Relaxed structures: Ni3Zr on amorphous SiO2

The learned potential PET-MAD made the oxide and the electrode by melting and quenching. DFT then relaxed the atoms toward forces of 0.1 eV/Å.

A periodic stack of oxide and electrode (Ni65O68Si34Zr22), relaxed in r2SCAN:
189
Lattice="10.5 0 0 0 10.5 0 0 0 25.9194" pbc="T T T"
O 4.401 8.185 0.049
Si 6.001 1.781 0.059
O 4.652 2.646 0.106
O 5.552 0.22 0.182
Si 2.812 7.835 0.232
O 2.376 6.267 0.285
O 6.991 8.549 0.312
O 8.885 3.886 0.489
O 9.443 9.645 0.567
Si 5.526 9.174 0.666
Si 3.365 3.139 0.922
O 7.092 2.09 1.215
Si 8.355 8.627 1.179
O 9.081 7.162 1.278
O 2.32 8.751 1.469
Si 8.491 2.787 1.667
O 2.734 1.912 1.751
O 9.644 1.65 1.913
O 3.865 4.276 1.957
O 5.324 9.159 2.279
Si 9.384 6.575 2.735
O 7.908 9.023 2.688
O 10.354 5.236 2.919
O 0.6 9.96 2.937
Si 2.125 9.314 2.995
Si 10.354 0.897 3.195
O 8.203 3.411 3.163
Si 2.564 1.698 3.354
Si 6.461 9.366 3.401
O 2.991 0.12 3.532
Si 4.232 4.151 3.528
O 8.018 6.35 3.597
O 5.72 3.589 3.739
O 6.648 0.424 3.832
O 1.011 1.877 3.762
O 10.373 7.425 3.772
O 2.634 8.044 3.888
O 3.333 2.908 4.122
O 4.142 5.667 4.085
O 9.253 0.736 4.354
Si 7.159 3.525 4.406
Si 0.332 5.932 4.366
O 6.109 8.539 4.734
Si 3.111 6.739 4.758
O 1.795 5.767 4.906
Si 7.776 0.748 4.953
Si 8.2 6.075 5.215
O 7.38 2.259 5.475
O 7.293 4.758 5.45
O 9.739 5.588 5.516
O 7.888 7.373 6.102
O 7.687 10.093 6.087
O 3.629 7.155 6.196
Si 6.78 8.633 6.274
Ni 2.049 10.423 6.938
Ni 0.62 8.242 7.027
Ni 4.421 10.449 7.438
Ni 1.564 2.187 7.618
Ni 4.284 2.526 7.674
Zr 3.159 8.236 7.81
Ni 9.701 1.792 8.072
Zr 7.208 2.678 8.093
Ni 8.036 10.483 8.089
Ni 5.875 8.739 8.242
Ni 0.011 3.988 8.251
Ni 8.387 7.814 8.433
Ni 5.503 4.558 8.469
Zr 0.191 9.966 8.629
Zr 2.742 4.296 8.864
Ni 8.315 5.176 8.851
Zr 0.138 6.652 9.125
Ni 5.856 0.802 9.203
Zr 3.088 0.911 9.283
Ni 6.289 6.614 9.299
Ni 0.825 2.136 9.874
Ni 3.927 7.131 9.898
Ni 4.847 2.884 9.963
Ni 9.003 3.166 9.98
Ni 4.477 9.389 10.093
Ni 9.141 0.803 10.208
Zr 7.274 9.276 10.291
Ni 6.838 4.319 10.506
Ni 0.531 4.411 10.465
Ni 1.842 8.406 10.537
Ni 8.203 6.735 10.676
Ni 9.776 8.743 10.687
Ni 4.661 5.146 10.774
Ni 2.327 5.856 11.051
Ni 4.448 0.926 11.469
Zr 7.079 1.8 11.45
Ni 5.732 7.465 11.495
Zr 1.043 0.218 11.705
Ni 0.054 6.68 11.657
Zr 2.657 3.067 11.86
Ni 10.195 2.408 12.104
Zr 8.848 4.689 12.154
Ni 5.209 3.37 12.318
Zr 3.792 8.806 12.47
Ni 6.136 9.803 12.498
Ni 8.821 10.443 12.473
Ni 6.563 5.579 12.604
Ni 0.816 4.696 12.751
Ni 0.147 8.72 12.939
Zr 8.234 7.855 13.031
Ni 1.929 7.025 13.111
Zr 4.2 5.68 13.319
Ni 2.86 0.7 13.584
Ni 5.153 1.323 13.666
Ni 8.392 2.137 13.692
Ni 1.396 2.626 14.066
Ni 5.85 7.786 14.092
Ni 10.395 6.484 14.234
Zr 10.241 0.729 14.636
Ni 3.751 3.153 14.56
Zr 6.512 3.55 14.563
Ni 2.038 5.05 14.594
Ni 7.969 5.86 14.576
Zr 1.83 9.005 14.791
Zr 7.126 10.392 14.762
Ni 4.456 9.785 15.017
Zr 9.859 3.979 15.103
Ni 3.595 7.266 15.208
Ni 9.736 8.604 15.272
Ni 5.882 5.964 15.738
Ni 5.343 1.59 16.025
Ni 7.566 7.926 15.957
Ni 3.799 5.013 16.129
Zr 2.803 1.248 16.193
Ni 8.087 2.12 16.294
Ni 1.786 3.567 16.359
Ni 9.396 6.413 16.427
Zr 1.397 6.335 16.617
Ni 7.804 4.641 16.699
Ni 8.856 10.323 16.738
Ni 0.105 1.86 16.819
Ni 5.632 3.747 16.846
Ni 0.733 9.996 16.835
Zr 5.319 8.132 16.878
Ni 2.83 8.835 16.988
Ni 6.49 10.406 17.108
Ni 10.216 4.279 17.414
O 3.849 10.115 19.81
O 3.908 2.451 19.923
O 5.193 4.971 19.878
O 8.458 0.801 20.041
O 5.462 7.745 19.957
O 0.023 9.51 20.289
O 6.4 2.691 20.433
Si 5.083 9.276 20.498
O 6.19 10.471 20.504
Si 3.507 1.034 20.607
Si 4.989 3.496 20.583
O 1.905 0.992 20.784
Si 7.105 1.297 20.808
Si 5.434 6.296 20.825
Si 9.182 10.187 20.977
Si 0.953 10.345 21.38
O 8.102 9.184 21.678
O 6.759 5.942 21.754
O 4.159 6.334 21.843
O 4.641 8.969 22.029
O 10.122 0.478 22.098
O 4.302 1.009 22.054
O 4.472 3.801 22.111
O 7.645 1.523 22.331
O 1.758 9.421 22.424
Si 4.147 5.156 22.981
Si 4.712 10.251 23.027
Si 7.509 9.069 23.21
Si 6.839 6.088 23.421
O 6.274 10.141 23.529
O 6.813 7.683 23.552
Si 8.048 2.042 23.806
O 9 3.349 23.762
O 2.747 5.171 23.786
O 5.442 5.426 23.955
Si 2.022 9.63 24.01
O 8.884 9.153 24.055
O 3.525 10.274 24.142
O 8.098 5.587 24.333
O 6.637 2.258 24.566
O 0.768 10.423 24.678
O 8.885 1.074 24.789
O 2.075 8.223 24.76
Si 9.204 4.498 24.899
O 0.234 5.102 24.887
Si 9.686 10.208 24.985
Si 1.855 5.106 25.165
O 2.226 3.697 25.854

A periodic stack of oxide and electrode (Ni65O68Si34Zr22), relaxed in r2SCAN:
189
Lattice="10.5 0 0 0 10.5 0 0 0 26.9976" pbc="T T T"
O 1.36 5.672 0.096
O 3.668 10.375 0.093
O 2.729 3.397 0.527
O 5.346 8.434 0.851
Si 6.745 7.656 1.011
O 10.139 7.495 1.126
Si 4.325 9.589 1.319
Si 0.541 6.18 1.407
O 7.893 8.72 1.393
O 10.119 4.911 1.847
O 1.651 1.243 1.888
Si 2.506 2.651 1.967
O 3.079 8.793 1.991
O 10.04 10.044 2.045
Si 9.354 8.575 2.065
O 5.121 0.178 2.205
O 6.6 6.522 2.191
O 1.535 6.684 2.601
Si 0.264 0.852 2.672
O 9.914 2.262 2.666
O 3.894 2.384 2.719
O 1.632 3.646 2.888
Si 0.017 3.766 2.936
O 4.07 6.471 2.921
Si 2.841 7.536 2.979
Si 4.772 1.207 3.405
Si 5.56 6.85 3.386
O 9.182 7.948 3.562
O 5.674 8.492 3.713
O 6.051 1.912 4.081
O 0.559 0.415 4.212
O 10.141 4.362 4.356
O 2.795 8.231 4.446
O 3.899 0.316 4.467
O 7.571 4.076 4.912
O 5.861 6.519 4.976
Si 9.014 7.845 5.179
Si 6.798 2.664 5.335
Si 6.01 8.152 5.294
Si 3.362 9.519 5.255
Si 9.005 4.624 5.457
O 7.553 8.479 5.647
O 9.024 6.277 5.684
Si 0.493 10.268 5.689
O 8.014 1.686 5.808
O 10.166 8.847 5.771
O 4.743 8.925 6.109
O 2.07 10.001 6.127
O 5.773 2.977 6.514
O 10.262 0.814 6.723
O 9.476 3.62 6.702
Si 8.953 1.989 7.146
Ni 0.299 3.793 8.357
Zr 5.672 3.343 8.502
Zr 4.928 8.977 8.482
Ni 7.378 9.6 8.617
Ni 3.159 3.719 8.737
Ni 2.036 5.68 8.737
Ni 4.725 5.9 8.739
Ni 2.205 9.684 8.781
Zr 9.936 10.295 8.791
Ni 7.896 1.479 9.039
Ni 8.269 3.945 9.032
Zr 7.513 6.717 9.017
Ni 0.823 7.808 9.036
Ni 10.137 5.814 9.326
Ni 5.671 0.734 9.619
Zr 2.107 1.57 9.645
Ni 3.184 7.615 9.565
Ni 9.957 2.198 9.925
Ni 9.208 8.271 10.1
Ni 1.254 3.927 10.422
Ni 5.464 7.447 10.523
Ni 6.446 5.092 10.591
Ni 4.196 2.338 10.711
Ni 4.091 9.645 10.804
Ni 6.602 2.735 10.881
Zr 3.756 4.986 10.925
Ni 1.65 6.408 10.908
Zr 7.215 9.687 11.036
Zr 1.451 9.136 11.126
Ni 9.655 0.101 11.313
Zr 9.068 4.468 11.304
Ni 10.088 6.754 11.535
Ni 7.68 6.968 11.616
Ni 2.712 0.742 12.116
Ni 8.28 1.882 12.122
Ni 3.473 7.486 12.063
Zr 0.491 2.06 12.41
Ni 0.891 4.851 12.577
Ni 5.474 6.244 12.596
Ni 9.256 8.627 12.6
Zr 5.284 1.063 12.667
Ni 2.822 3.148 12.696
Ni 5.22 3.778 12.698
Ni 5.392 8.801 12.69
Ni 7.339 4.849 13.008
Ni 0.568 10.075 13.377
Ni 3.154 9.344 13.624
Ni 3.378 5.37 13.667
Ni 9.381 6.122 13.656
Zr 1.286 7.34 13.685
Ni 9.391 3.423 13.852
Ni 6.97 2.789 14.081
Zr 7.213 7.582 14.12
Zr 8.397 0.326 14.168
Ni 4.312 7.355 14.468
Zr 2.797 1.103 14.745
Ni 4.145 3.322 14.831
Ni 5.687 5.225 14.758
Zr 1.375 4.131 14.896
Ni 9.631 8.439 15.011
Ni 5.486 9.531 15.005
Ni 0.255 1.6 15.097
Ni 5.457 1.345 15.185
Ni 1.223 9.525 15.509
Zr 8.13 4.767 15.683
Ni 10.385 6.223 15.833
Ni 2.271 6.612 15.807
Ni 8.517 2.256 15.968
Ni 7.673 9.233 16.197
Ni 5.971 7.308 16.3
Ni 6.084 3.278 16.416
Zr 3.493 8.784 16.539
Ni 9.701 10.497 16.543
Ni 6.982 0.84 16.846
Zr 4.145 5.218 16.763
Ni 8.351 7.135 16.785
Ni 2.522 2.962 16.852
Ni 1.764 0.685 17.048
Ni 1.266 5.079 17.372
Zr 0.271 8.096 17.377
Zr 4.489 1.357 17.468
Zr 10.448 2.771 17.477
Ni 5.704 9.448 17.496
Ni 6.711 5.523 17.64
Ni 9.382 5.276 17.842
Ni 2.562 6.925 18.17
Ni 4.864 7.311 18.357
O 0.004 2.655 19.672
O 5.927 5.345 20.645
O 4.792 0.609 20.704
O 2.334 1.81 20.664
Si 0.745 1.699 20.845
O 8.399 3.887 20.795
O 10.498 7.935 20.842
O 0.249 0.172 20.878
Si 10.001 3.779 20.852
O 0.137 5.248 21.158
Si 3.795 1.801 21.317
O 4.492 3.227 21.265
Si 7.407 5.063 21.331
O 8.307 6.401 21.435
Si 9.912 6.622 21.638
Si 0.145 9.309 21.743
Si 5.188 4.533 21.901
O 0.157 2.745 21.967
Si 4.809 10.389 22.202
O 4.083 8.949 22.319
O 9.262 9.32 22.619
O 6.653 4.395 22.661
O 1.463 9.182 22.675
O 3.779 1.077 22.783
O 4.09 5.178 22.865
O 6.205 10.434 23.015
O 10.089 6.983 23.243
Si 2.841 8.693 23.364
O 2.759 7.148 23.817
Si 9.147 8.204 23.827
O 7.714 7.498 24.079
O 10.451 1.137 24.161
Si 3.795 5.976 24.244
Si 6.353 0.046 24.647
O 5.201 6.634 24.732
O 3.18 9.537 24.685
O 7.84 0.602 25.018
O 9.589 9.137 25.104
Si 9.439 0.281 25.178
O 5.079 0.906 25.186
Si 6.494 7.509 25.152
O 3.12 4.966 25.329
O 6.124 9.078 25.28
O 2.36 1.368 25.436
Si 0.804 1.793 25.443
Si 3.584 0.327 25.564
O 0.897 3.41 25.666
Si 2.034 4.362 26.396
O 10.237 0.983 26.463
O 7.035 6.96 26.578

A periodic stack of oxide and electrode (Ni65O68Si34Zr22), relaxed in r2SCAN:
189
Lattice="10.5 0 0 0 10.5 0 0 0 27.0802" pbc="T T T"
Si 2.952 4.978 0.027
O 0.587 1.675 0.066
Si 1.41 9.134 0.285
O 1.396 5.083 0.518
Si 0.263 6.253 0.563
O 0.969 7.682 0.786
O 6.362 8.069 1.075
O 3.795 4.149 1.167
Si 3.907 2.508 1.25
O 1.372 10.165 1.531
Si 1.071 1.264 1.559
O 2.464 2.033 1.839
O 9.674 6.139 1.751
O 5.027 1.814 2.181
O 6.925 10.361 2.335
Si 6.769 8.724 2.496
O 10.382 1.591 2.628
O 8.214 8.073 2.978
Si 6.115 1.059 3.108
Si 9.293 6.835 3.163
O 5.452 8.454 3.467
O 6.966 2.298 3.732
O 0.242 7.074 3.944
O 3.096 10.121 3.941
O 8.521 5.73 4.053
Si 10.251 2.03 4.193
O 10.2 3.651 4.271
O 5.534 0.266 4.408
Si 4.55 9.452 4.417
O 1.139 1.479 4.794
O 4.615 4.091 5.022
Si 2.435 0.586 5.099
O 8.929 1.537 5.08
Si 9.274 4.729 5.071
Si 7.536 2.454 5.248
O 2.257 5.39 5.202
Si 1.017 6.486 5.295
O 3.639 1.579 5.522
O 8.076 3.892 5.768
O 4.133 8.779 5.828
Si 4.624 2.743 5.965
Si 3.611 4.972 6.013
O 10.284 5.624 6.003
O 1.634 7.741 6.062
O 6.182 2.229 6.23
O 1.993 10.201 6.371
Si 2.735 8.77 6.845
O 4.256 6.12 6.877
O 3.593 3.561 7.063
Ni 0.015 6.3 8.55
Zr 2.192 2.72 8.646
Zr 10.122 9.198 8.572
Ni 10.368 3.773 8.665
Zr 4.496 6.932 8.739
Ni 4.126 9.463 8.697
Ni 1.87 0.012 8.929
Ni 2.009 8.043 8.947
Zr 6.764 0.613 9.04
Ni 8.459 7.46 9.254
Ni 8.266 2.91 9.398
Ni 6.398 8.629 9.506
Ni 10.019 1.216 9.578
Ni 1.811 5.063 9.617
Ni 3.893 1.093 9.733
Ni 8.81 5.205 9.863
Ni 6.602 5.971 9.875
Ni 8.472 9.704 10.425
Ni 5.524 2.443 10.676
Ni 2.943 6.774 10.801
Ni 3.143 3.177 10.876
Zr 0.184 6.83 10.882
Ni 0.473 9.697 10.864
Ni 1.596 1.309 11.03
Zr 3.08 9.369 11.02
Zr 0.04 3.415 11.073
Ni 5.695 10.333 11.131
Ni 7.849 1.52 11.225
Ni 7.278 3.955 11.277
Ni 5.173 7.771 11.365
Zr 4.853 5.09 11.569
Zr 7.563 7.281 11.791
Ni 3.813 1.104 12.137
Ni 2.059 5.102 12.173
Ni 8.975 5.108 12.401
Ni 9.574 8.789 12.514
Ni 1.406 8.105 12.645
Ni 7.48 10.003 12.644
Zr 9.838 0.814 12.993
Ni 3.561 7.246 13.023
Ni 1.771 0.005 13.131
Zr 5.945 2.109 13.138
Ni 8.377 2.948 13.315
Zr 2.53 2.948 13.51
Ni 6.761 4.771 13.581
Ni 0.111 3.797 13.654
Ni 9.903 6.779 13.675
Zr 5.162 9.446 13.742
Ni 5.842 6.939 13.807
Ni 4.183 5.101 13.976
Zr 1.613 6.071 14.575
Ni 2.744 8.969 14.593
Ni 3.404 0.806 14.732
Ni 7.573 0.783 14.724
Ni 0.357 8.83 14.695
Zr 8.202 8.456 14.766
Ni 0.943 1.506 14.994
Ni 4.63 3.053 15.064
Ni 7.019 3.078 15.45
Zr 8.866 4.953 15.431
Ni 3.879 7.109 15.374
Ni 9.367 2.381 15.457
Ni 9.54 0.023 15.774
Ni 0.88 3.733 15.891
Ni 5.525 0.943 15.969
Ni 5.869 8.113 16.012
Ni 3.168 4.733 16.179
Zr 5.742 5.487 16.177
Ni 10.12 7.068 16.185
Ni 1.526 10.225 16.305
Ni 1.859 7.848 16.636
Ni 7.356 9.76 16.741
Zr 2.814 2.246 16.888
Zr 4.004 9.572 16.94
Ni 7.832 7.368 17.059
Ni 5.434 3.136 17.268
Ni 10.453 1.224 17.568
Zr 7.638 1.629 17.571
Ni 9.766 3.55 17.616
Ni 7.535 4.29 17.613
Ni 3.642 6.621 17.645
Zr 10.173 9.047 17.725
Zr 1.248 5.445 17.786
Ni 9.274 5.833 17.969
Ni 3.892 4.426 18.405
Ni 2.325 0.396 18.452
Ni 4.639 1.167 18.515
O 6.419 1.514 19.375
Si 9.917 0.79 19.683
O 0.098 9.657 20.006
O 0.341 1.847 20.527
O 8.53 0.72 20.616
O 0.479 7.073 20.648
Si 6.92 0.92 20.791
O 1.103 4.465 20.835
O 6.146 9.993 21.023
Si 0.268 8.591 21.256
Si 0.519 3.067 21.512
Si 1.1 5.902 21.616
O 9.349 8.643 22
O 6.542 1.814 22.138
O 2.565 6.405 22.088
O 4.243 8.415 22.17
O 1.566 8.815 22.238
O 9.668 3.488 22.356
Si 5.578 9.296 22.372
O 1.584 2.542 22.622
Si 2.833 7.876 22.747
O 0.186 5.777 22.95
O 6.805 8.365 22.919
Si 8.366 8.677 23.266
O 5.168 10.498 23.401
Si 5.821 1.488 23.569
Si 9.923 4.501 23.62
O 8.426 10.149 23.921
O 4.779 2.612 24.113
Si 1.176 2.347 24.173
O 8.93 7.625 24.328
O 8.612 5.029 24.404
O 2.89 7.739 24.367
O 0.143 1.16 24.513
O 0.445 3.737 24.633
O 6.794 1.383 24.857
O 2.477 1.874 24.967
Si 7.759 0.186 25.301
Si 8.675 6.389 25.31
Si 3.784 2.694 25.395
O 3.269 4.2 25.708
O 5.12 8.022 25.727
Si 3.544 7.802 25.858
Si 10.382 0.716 26.045
O 7.167 9.423 26.085
O 7.341 6.709 26.155
O 0.372 9.685 26.247
O 8.811 0.836 26.319
O 9.964 6.221 26.252
Si 6.499 8.045 26.549
O 2.874 9.024 26.685
O 4.273 2.042 26.804
O 3.394 6.487 26.785

A periodic stack of oxide and electrode (Ni65O68Si34Zr22), relaxed in r2SCAN:
189
Lattice="10.5 0 0 0 10.5 0 0 0 26.4151" pbc="T T T"
Si 7.848 4.259 0.016
O 6.597 5.272 0.046
Si 5.108 5.685 0.523
O 0.555 3.029 0.64
O 9.186 4.968 0.574
O 3.113 2.381 0.901
O 7.592 2.949 0.933
O 9.009 9.652 1.009
O 1.171 5.544 1.167
Si 0.016 4.417 1.296
O 5.069 7.068 1.384
Si 4.002 8.291 1.448
O 4.569 4.497 1.456
O 2.538 7.71 1.772
Si 4.129 3.04 1.97
O 5.43 2.065 2.069
O 10.421 7.7 2.062
Si 1.277 6.82 2.165
Si 9.804 9.162 2.333
Si 6.957 2.525 2.354
O 4.353 9.347 2.609
O 0.514 10.12 2.824
O 10.202 4.253 2.884
O 7.901 1.416 3.097
O 3.413 3.27 3.383
O 6.841 3.791 3.39
O 8.71 9.175 3.55
O 1.358 6.182 3.66
O 7.947 6.691 3.67
O 1.966 1.318 4.23
Si 0.45 4.928 4.173
Si 4.794 9.485 4.156
Si 0.857 0.167 4.331
Si 7.684 8.19 4.275
O 6.191 8.674 4.295
O 5.049 0.546 4.505
Si 8.511 1.347 4.635
Si 2.538 2.775 4.653
O 9.966 0.778 4.866
O 1.308 3.806 4.896
Si 7.116 3.66 4.984
Si 8.376 6.112 5.143
O 8.527 2.889 5.156
O 9.851 5.526 5.216
O 3.776 8.873 5.229
O 1.351 9.501 5.332
O 7.423 0.56 5.559
O 5.975 2.762 5.705
O 7.231 5.11 5.659
Si 5.893 1.112 5.769
O 8.134 7.626 5.843
O 3.386 2.778 5.99
Si 2.66 9.268 6.401
O 5.228 0.689 7.155
Zr 4.174 3.542 7.67
Ni 1.021 9.88 7.88
Ni 3.381 0.353 8.016
Ni 3.526 6.168 8.011
Zr 7.613 7.736 8.152
Ni 1.684 1.987 8.334
Ni 5.758 9.733 8.346
Ni 7.172 3.151 8.454
Ni 5.868 5.439 8.508
Ni 3.053 8.538 8.476
Ni 9.624 3.375 8.598
Ni 10.02 1.08 8.668
Ni 7.773 0.453 8.862
Ni 1.952 4.326 8.943
Ni 5.479 1.576 9.019
Ni 8.113 5.178 9.15
Ni 9.542 9.161 9.061
Zr 1.074 7.097 9.227
Ni 5.147 7.733 9.18
Ni 10.274 4.921 10.224
Ni 9.165 7.027 10.182
Zr 1.501 10.342 10.153
Ni 0.584 2.649 10.331
Ni 5.786 3.688 10.329
Zr 4.084 5.689 10.284
Ni 4.192 9.924 10.334
Zr 3.268 2.34 10.441
Ni 6.817 6.747 10.586
Ni 9.302 0.252 10.742
Zr 8.165 2.431 10.67
Zr 6.904 9.489 10.774
Ni 2.634 8.168 11.139
Ni 2.02 4.552 11.273
Ni 5.451 1.41 11.353
Ni 10.346 8.734 11.384
Ni 8.046 4.872 11.504
Ni 4.921 7.799 11.701
Ni 0.839 6.572 11.812
Ni 0.421 1.248 12.231
Ni 4.295 3.859 12.317
Ni 2.756 0.393 12.434
Ni 5.996 5.655 12.559
Ni 6.559 3.179 12.703
Zr 10.427 4.047 12.69
Ni 4.912 10.025 12.736
Zr 8.866 6.92 12.807
Ni 2.227 2.782 12.879
Ni 6.871 0.836 13.106
Zr 3.215 6.117 13.124
Ni 6.787 8.447 13.164
Zr 9.053 10.229 13.307
Zr 1.351 8.735 13.505
Ni 8.793 2.223 13.726
Ni 7.89 4.576 13.958
Ni 4.471 8.13 14.024
Zr 4.402 1.792 14.104
Ni 0.665 6.115 14.29
Ni 5.253 4.308 14.544
Zr 1.09 1.338 14.723
Ni 3.312 9.992 14.836
Zr 6.369 6.593 15.013
Ni 6.775 2.45 15.06
Ni 8.563 8.31 15.05
Ni 10.009 3.822 15.179
Zr 2.356 4.177 15.274
Ni 2.49 7.373 15.274
Zr 6.359 9.906 15.284
Ni 9.091 5.999 15.446
Ni 10.2 9.985 15.656
Ni 4.092 5.811 16.14
Ni 0.219 7.752 16.089
Ni 7.266 4.525 16.309
Zr 8.895 1.847 16.451
Ni 2.952 1.916 16.486
Ni 4.325 8.264 16.511
Ni 0.667 5.489 16.666
Ni 4.427 0.189 16.885
Ni 0.847 2.988 16.96
Zr 5.166 3.432 17.022
Zr 1.988 9.488 16.951
Ni 8.325 9.863 17.048
Ni 6.565 1.035 17.224
Ni 9.279 4.383 17.385
Ni 5.906 6.705 17.452
Ni 2.347 6.93 17.478
Zr 8.379 7.237 17.457
Ni 6.196 9.11 17.675
O 5.334 4.014 19.28
O 7.945 3.456 20.285
O 3.056 2.439 20.43
O 0.291 3.525 20.41
Si 4.148 3.686 20.461
Si 6.541 4.253 20.499
O 2.89 4.761 20.605
O 9.518 1.303 20.829
Si 1.842 3.499 20.939
O 6.854 5.804 20.901
Si 9.351 2.914 20.963
O 0.406 9.423 20.983
O 8.992 7.331 21.104
O 5.388 3.686 21.562
Si 10.182 0.198 21.791
Si 9.988 8.364 21.862
Si 7.755 6.663 21.959
O 9.135 3.211 22.532
O 1.705 3.287 22.536
O 9.146 9.642 22.525
O 7.059 7.891 22.76
O 0.592 0.881 22.947
O 0.279 7.536 23.005
O 8.338 5.656 23.068
O 2.646 5.479 23.42
Si 9.063 4.348 23.671
Si 1.633 4.277 23.795
O 3.639 7.813 24.014
O 5.394 9.729 23.993
O 0.089 4.697 24.074
Si 6.725 8.737 24.109
O 1.447 9.399 24.422
Si 0.833 0.386 24.484
Si 0.687 7.973 24.528
Si 3.046 6.453 24.633
O 8.185 3.811 24.908
Si 4.611 8.669 24.971
O 7.782 9.574 24.962
O 2.244 3.734 25.177
O 5.972 7.743 25.179
O 9.941 0.355 25.295
O 1.619 6.901 25.271
O 1.813 1.281 25.364
O 9.876 8.172 25.44
O 4.06 5.832 25.707
Si 9.129 9.563 25.816
Si 1.92 2.602 26.276
O 3.977 9.046 26.408

A periodic stack of oxide and electrode (Ni65O68Si34Zr22), relaxed in r2SCAN:
189
Lattice="10.5 0 0 0 10.5 0 0 0 26.7118" pbc="T T T"
Si 0.716 0.362 0.035
O 5.781 4.337 0.147
Si 0.722 5.86 0.242
O 7.264 10.154 0.734
O 1.316 1.727 0.752
O 5.005 7.749 0.84
Si 0.349 3.041 0.943
O 0.936 9.642 1.07
O 0.825 4.553 1.232
O 0.358 7.066 1.249
Si 5.754 4.913 1.639
O 7.111 5.883 1.821
O 4.273 5.537 1.88
Si 1.13 8.285 1.93
Si 4.116 7.149 2.041
O 9.758 2.7 2.129
O 2.66 7.803 2.058
Si 7.56 10.303 2.333
O 9.168 10.295 2.555
O 6.968 1.171 3.021
O 6.197 4.119 3.054
O 7.002 8.963 3.068
Si 7.394 5.262 3.332
O 4.817 7.514 3.426
O 0.49 8.575 3.391
Si 9.578 3.115 3.691
O 8.76 4.51 3.748
Si 10.232 9.958 3.723
O 0.868 0.632 3.816
Si 6.262 7.886 4.001
O 0.573 3.179 4.341
O 7.136 6.53 4.31
O 4.998 1.677 4.479
Si 6.643 1.726 4.576
O 8.767 1.982 4.654
Si 1.14 1.768 4.936
O 9.469 9.942 5.158
O 2.63 1.778 5.449
O 5.887 8.528 5.417
O 7.002 0.376 5.505
O 6.74 2.97 5.738
Si 4.162 1.649 5.846
Si 9.185 0.86 5.928
O 0.234 1.423 6.245
Si 6.022 9.844 6.303
O 4.603 0.207 6.579
O 4.43 2.881 6.882
Si 6.096 3.465 7.242
O 8.579 0.847 7.377
O 6.327 9.251 7.754
Ni 0.713 1.797 8.246
Ni 9.855 6.618 8.392
Zr 2.542 3.556 8.524
Ni 8.16 4.849 8.586
Ni 1.808 6.085 8.608
Zr 7.09 7.261 8.559
Ni 0.033 4.228 8.724
Ni 5.66 5.078 8.776
Ni 4.042 7.055 8.802
Zr 4.573 10.136 8.969
Ni 2.319 9.103 9.198
Zr 8.765 1.228 9.346
Ni 6.878 3.029 9.332
Ni 4.634 2.291 9.372
Ni 2.468 1.006 9.656
Ni 8.873 8.55 9.897
Ni 0.316 10.321 10.212
Ni 6.345 0.823 10.251
Zr 0.746 7.575 10.428
Ni 6.359 8.888 10.361
Ni 9.289 5.894 10.457
Ni 0.622 2.322 10.55
Ni 9.045 3.512 10.583
Zr 3.329 5.774 10.748
Ni 5.691 6.643 10.696
Ni 7.174 4.929 10.838
Ni 3.946 8.329 10.825
Ni 2.86 3.19 10.936
Ni 0.913 4.754 10.86
Ni 5.081 3.971 11.01
Ni 4.234 1.295 11.46
Ni 8.062 10.22 11.473
Zr 2.394 10.04 11.871
Zr 7.861 7.344 12.015
Zr 7.107 2.501 12.056
Ni 9.93 8.912 12.14
Zr 10.034 0.946 12.606
Ni 10.424 3.467 12.63
Ni 0.088 6.421 12.633
Zr 5.705 9.836 12.584
Ni 8.595 4.923 12.698
Ni 2.399 7.322 12.719
Ni 1.977 2.055 12.796
Ni 4.722 7.433 12.938
Ni 4.283 3.035 13.074
Zr 5.787 5.201 13.398
Zr 2.209 4.65 13.476
Ni 3.925 0.735 13.826
Ni 0.871 8.767 13.837
Ni 7.968 9.156 13.809
Ni 7.796 0.876 14.002
Ni 8.323 3.2 14.336
Ni 1.568 0.365 14.383
Ni 10.24 4.918 14.507
Ni 6.425 7.51 14.789
Ni 1.429 6.73 14.903
Zr 3.337 8.906 14.928
Zr 5.83 2.246 15.034
Ni 7.929 5.405 14.982
Zr 9.415 7.457 15.007
Ni 2.731 2.317 15.137
Ni 3.957 6.5 15.143
Ni 9.81 10.309 15.061
Ni 5.857 9.991 15.206
Ni 4.116 4.132 15.299
Zr 0.178 2.587 15.354
Ni 1.764 4.566 16.076
Ni 5.926 5.378 16.16
Ni 7.869 9.303 16.218
Ni 8.259 1.444 16.271
Ni 0.914 8.951 16.319
Ni 4.108 0.724 16.456
Ni 1.478 0.704 16.718
Ni 10.079 5.371 16.806
Ni 7.774 6.792 16.972
Zr 5.372 7.843 17.144
Ni 5.241 3.15 17.266
Ni 3.884 5.288 17.272
Zr 7.78 4.058 17.385
Zr 1.947 6.846 17.435
Ni 3.088 9.304 17.397
Ni 9.671 10.296 17.475
Zr 6.409 0.521 17.607
Ni 10.058 2.185 17.675
Ni 9.737 7.801 17.676
Zr 2.676 2.706 17.754
Ni 7.613 8.788 18.415
Si 10.126 5.809 18.879
O 7.213 4.75 19.232
O 1.127 6.464 19.529
O 1.889 2.447 19.591
O 9.572 4.884 20.158
Si 7.972 5.044 20.609
Si 1.625 1.755 21.002
O 0.08 1.09 21.07
Si 1.602 6.683 21.097
O 2.543 0.392 21.177
O 8.075 6.542 21.285
O 2.302 8.157 21.283
O 9.42 8.771 21.265
O 2.628 5.459 21.391
O 7.252 4.12 21.766
Si 9.921 10.258 21.804
O 0.254 6.624 21.987
O 2.058 2.91 22.143
Si 9.277 7.326 22.056
Si 2.201 9.59 22.074
O 4.58 3.762 22.283
O 8.508 0.234 22.407
Si 3.006 4.235 22.414
O 0.693 9.766 22.704
Si 6.128 3.498 22.767
O 6.53 1.912 22.97
O 3.129 9.659 23.398
Si 7.815 1.106 23.55
O 8.905 7.276 23.645
O 2.758 4.999 23.862
O 8.998 2.115 24.065
O 6.213 4.129 24.251
O 1.964 7.66 24.496
O 7.51 0.175 24.848
Si 2.45 9.214 24.802
Si 2.802 6.278 24.863
O 4.343 6.757 25.121
Si 8.825 6.87 25.223
O 6.146 8.667 25.443
O 1.393 10.318 25.368
O 7.671 5.762 25.566
Si 9.133 2.241 25.666
Si 6.911 4.326 25.682
O 10.164 6.103 25.746
O 3.598 9.151 25.931
Si 4.789 8.059 25.994
O 8.602 8.325 25.965
Si 7.441 9.484 25.963
O 7.761 2.993 26.122
O 10.269 3.267 26.148
O 2.199 5.852 26.3
O 9.668 0.822 26.355
